Relaxed structures from a DFT study of a free-standing (001) film of 4 cation layers cut from antipolar orthorhombic (Pbca) HfO2; indexed on a 10.0 × 5.2 × 5.0 Å cell, bare

They can include metastable forms, forms that only their symmetry keeps from distorting, and reference structures, such as a clean host or a free molecule. Many lattices were held, and may come from another functional. Learned potentials proposed many of the starting structures, and made any amorphous part.

A film (16 Hf and 32 O atoms), relaxed in r2SCAN+rVV10:
48
Lattice="5.2154 0 0 0 9.9764 0 0 0 25" pbc="T T F"
O 1.519 2.038 6.996
O 4.126 2.953 6.996
Hf 5.081 1.525 7.949
Hf 2.473 3.467 7.95
O 3.781 0.029 8.737
O 1.174 4.963 8.737
O 3.674 5.131 8.829
O 1.066 9.837 8.828
O 0.972 2.435 9.459
O 3.579 2.556 9.459
Hf 2.4 0.889 9.997
Hf 5.008 4.102 9.998
Hf 2.385 6.075 10.085
Hf 4.993 8.893 10.084
O 0.554 7.061 10.584
O 3.161 7.908 10.583
O 3.96 0.243 11.323
O 1.352 4.749 11.324
O 3.822 5.239 11.362
O 1.215 9.729 11.361
O 1.96 2.047 12.034
O 4.567 2.945 12.033
Hf 0.17 1.215 12.624
Hf 2.778 3.777 12.624
Hf 0.163 6.211 12.558
Hf 2.771 8.758 12.558
O 1.97 7.016 13.114
O 4.577 7.952 13.114
O 3.824 0.246 13.826
O 1.216 4.746 13.827
O 3.949 5.236 13.859
O 1.341 9.733 13.858
O 0.586 2.081 14.594
O 3.194 2.913 14.596
Hf 2.409 1.082 15.086
Hf 5.016 3.911 15.087
Hf 2.404 5.923 15.164
Hf 5.012 9.046 15.164
O 0.665 7.192 15.544
O 3.273 7.778 15.544
O 3.761 0.25 16.379
O 1.153 4.744 16.379
O 3.849 5.122 16.417
O 1.241 9.849 16.416
Hf 0.056 6.394 17.266
Hf 2.664 8.577 17.265
O 1.81 6.957 18.004
O 4.417 8.013 18.004

A film (16 Hf and 32 O atoms), relaxed in r2SCAN+rVV10:
48
Lattice="5.2154 0 0 0 9.9764 0 0 0 24.8" pbc="T T F"
O 1.821 1.96 7.008
O 4.429 3.025 7.006
Hf 0.062 1.397 7.736
Hf 2.67 3.589 7.734
O 3.85 0.131 8.578
O 1.243 4.854 8.579
O 3.761 5.238 8.616
O 1.153 9.723 8.616
O 0.657 2.191 9.465
O 3.265 2.794 9.464
Hf 2.407 0.93 9.828
Hf 5.015 4.056 9.828
Hf 2.408 6.07 9.911
Hf 5.015 8.892 9.911
O 0.579 7.058 10.384
O 3.187 7.905 10.383
O 3.947 0.249 11.138
O 1.339 4.737 11.137
O 3.826 5.229 11.164
O 1.219 9.734 11.164
O 1.976 2.021 11.901
O 4.583 2.966 11.899
Hf 0.166 1.215 12.433
Hf 2.774 3.772 12.433
Hf 0.167 6.203 12.367
Hf 2.774 8.76 12.368
O 1.976 7.009 12.901
O 4.583 7.954 12.901
O 3.826 0.241 13.637
O 1.219 4.746 13.637
O 3.947 5.237 13.663
O 1.339 9.726 13.664
O 0.579 2.071 14.416
O 3.187 2.918 14.418
Hf 2.407 1.083 14.889
Hf 5.015 3.905 14.89
Hf 2.407 5.92 14.972
Hf 5.014 9.045 14.973
O 0.658 7.181 15.337
O 3.264 7.785 15.335
O 3.76 0.253 16.185
O 1.153 4.737 16.185
O 3.851 5.122 16.222
O 1.242 9.845 16.222
Hf 0.064 6.387 17.066
Hf 2.67 8.579 17.065
O 1.823 6.95 17.794
O 4.43 8.016 17.79

A film (16 Hf and 32 O atoms), relaxed in r2SCAN+rVV10:
48
Lattice="5.2154 0 0 0 9.9764 0 0 0 25.1" pbc="T T F"
O 3.3 2.094 7.016
O 0.693 2.882 7.017
Hf 4.893 1.521 8.013
Hf 2.286 3.455 8.013
O 3.577 5.01 8.859
O 1.074 5.065 8.861
O 0.969 9.942 8.858
O 3.681 9.888 8.86
O 1.115 2.463 9.486
O 3.722 2.513 9.486
Hf 2.389 0.89 10.07
Hf 4.997 4.086 10.071
Hf 2.362 6.06 10.157
Hf 4.97 8.893 10.156
O 0.571 7.081 10.693
O 3.179 7.872 10.692
O 3.97 0.236 11.407
O 1.362 4.741 11.408
O 3.838 5.229 11.41
O 1.23 9.725 11.41
O 1.963 2.044 12.103
O 4.57 2.933 12.102
Hf 0.167 6.21 12.634
Hf 2.775 8.744 12.634
Hf 0.175 1.205 12.701
Hf 2.783 3.772 12.701
O 1.97 7.009 13.21
O 4.578 7.945 13.21
O 3.824 0.24 13.902
O 1.217 4.738 13.903
O 3.948 5.227 13.924
O 1.34 9.727 13.924
O 0.589 2.074 14.668
O 3.196 2.904 14.67
Hf 2.41 1.073 15.16
Hf 5.018 3.905 15.161
Hf 2.403 5.918 15.238
Hf 5.011 9.037 15.239
O 0.667 7.186 15.626
O 3.275 7.77 15.626
O 3.761 0.242 16.455
O 1.153 4.737 16.455
O 3.85 5.115 16.487
O 1.242 9.84 16.487
Hf 0.056 6.386 17.344
Hf 2.664 8.569 17.344
O 1.809 6.95 18.083
O 4.416 8.004 18.084

A film (16 Hf and 32 O atoms), relaxed in r2SCAN+rVV10:
48
Lattice="5.2154 0 0 0 9.9764 0 0 0 25.2" pbc="T T F"
O 1.511 2.033 6.997
O 4.118 2.941 6.996
Hf 5.076 1.518 7.954
Hf 2.468 3.458 7.954
O 3.78 0.019 8.746
O 1.172 4.957 8.746
O 3.675 5.12 8.836
O 1.067 9.832 8.836
O 0.973 2.43 9.46
O 3.58 2.546 9.459
Hf 2.398 0.885 10.009
Hf 5.006 4.091 10.009
Hf 2.387 6.065 10.091
Hf 4.995 8.888 10.09
O 0.562 7.061 10.607
O 3.17 7.893 10.605
O 3.962 0.232 11.331
O 1.354 4.745 11.331
O 3.822 5.235 11.372
O 1.214 9.719 11.372
O 1.957 2.043 12.024
O 4.564 2.934 12.022
Hf 0.168 1.213 12.633
Hf 2.775 3.765 12.633
Hf 0.168 6.201 12.568
Hf 2.775 8.753 12.568
O 1.957 7.031 13.177
O 4.564 7.923 13.178
O 3.822 0.247 13.829
O 1.214 4.731 13.829
O 3.962 5.22 13.87
O 1.354 9.733 13.87
O 0.562 2.073 14.594
O 3.17 2.905 14.596
Hf 2.387 1.077 15.11
Hf 4.995 3.901 15.111
Hf 2.398 5.874 15.192
Hf 5.006 9.08 15.192
O 0.973 7.419 15.742
O 3.58 7.535 15.742
O 3.675 0.132 16.364
O 1.068 4.845 16.365
O 3.78 5.009 16.455
O 1.172 9.946 16.455
Hf 5.076 6.507 17.247
Hf 2.468 8.447 17.247
O 1.511 7.023 18.204
O 4.118 7.931 18.204
